Relaxed structures: Cmcm BaPdS2(110) on P42/nmc ZrO2(101)

2 cells of BaPdS2(110) on 3 of ZrO2(101), with [1-10] along [10-1]; the film is strained by +0.1% and −3.8% in the plane and +1.4% along its normal. The learned potential PET-MAD placed the film on the substrate, for up to three pairs of terminations. DFT then relaxed up to 6 Å on each side of the interface, with the rest of the substrate held and the rest of the film rigid, and the same atoms of each slab alone.

The strained slab of Cmcm BaPdS2(110) alone (16 Ba, 16 Pd and 32 S atoms), relaxed in r2SCAN+rVV10:
64
Lattice="0 6.3232 0 -10.7875 0 0 0 0 34.56" pbc="T T F"
S -5.397 1.725 6.649
S -0.004 1.724 6.648
Ba -5.396 4.851 6.85
Ba -0.002 4.85 6.849
S -8.093 3.671 7.728
S -2.7 3.671 7.729
Pd -9.437 1.868 8.546
Pd -6.751 1.869 8.546
Pd -4.043 1.868 8.547
Pd -1.357 1.868 8.547
S -5.397 0.124 9.415
S -0.003 0.124 9.414
S -8.095 1.958 10.514
S -2.7 1.957 10.514
Ba -8.095 5.068 10.627
Ba -2.701 5.067 10.629
Ba -5.398 1.464 12.347
Ba -0.004 1.464 12.347
S -5.399 4.592 12.437
S -0.005 4.592 12.437
S -8.095 0.066 13.58
S -2.702 0.066 13.58
Pd -9.44 4.617 14.376
Pd -6.743 4.629 14.384
Pd -4.047 4.617 14.376
Pd -1.349 4.629 14.384
S -5.399 2.856 15.179
S -0.005 2.856 15.179
S -8.096 4.655 16.323
S -2.702 4.655 16.323
Ba -8.095 1.459 16.411
Ba -2.701 1.459 16.411
Ba -5.398 4.151 18.149
Ba -0.004 4.151 18.149
S -5.399 0.955 18.238
S -0.005 0.955 18.238
S -8.095 2.752 19.381
S -2.702 2.752 19.381
Pd -9.44 0.98 20.177
Pd -6.743 0.992 20.185
Pd -4.047 0.98 20.177
Pd -1.349 0.992 20.185
S -5.399 5.543 20.981
S -0.005 5.543 20.981
S -8.096 1.018 22.124
S -2.702 1.018 22.124
Ba -8.095 4.145 22.212
Ba -2.701 4.145 22.212
Ba -5.397 0.544 23.915
Ba -0.004 0.544 23.915
S -5.398 3.65 24.032
S -0.004 3.65 24.032
S -8.094 5.504 25.158
S -2.7 5.504 25.158
Pd -9.446 3.752 26.011
Pd -6.738 3.758 26.015
Pd -4.053 3.752 26.011
Pd -1.344 3.758 26.015
S -5.396 1.947 26.818
S -0.002 1.947 26.818
Ba -8.092 0.784 27.735
Ba -2.698 0.784 27.735
S -8.096 3.91 27.929
S -2.702 3.91 27.929
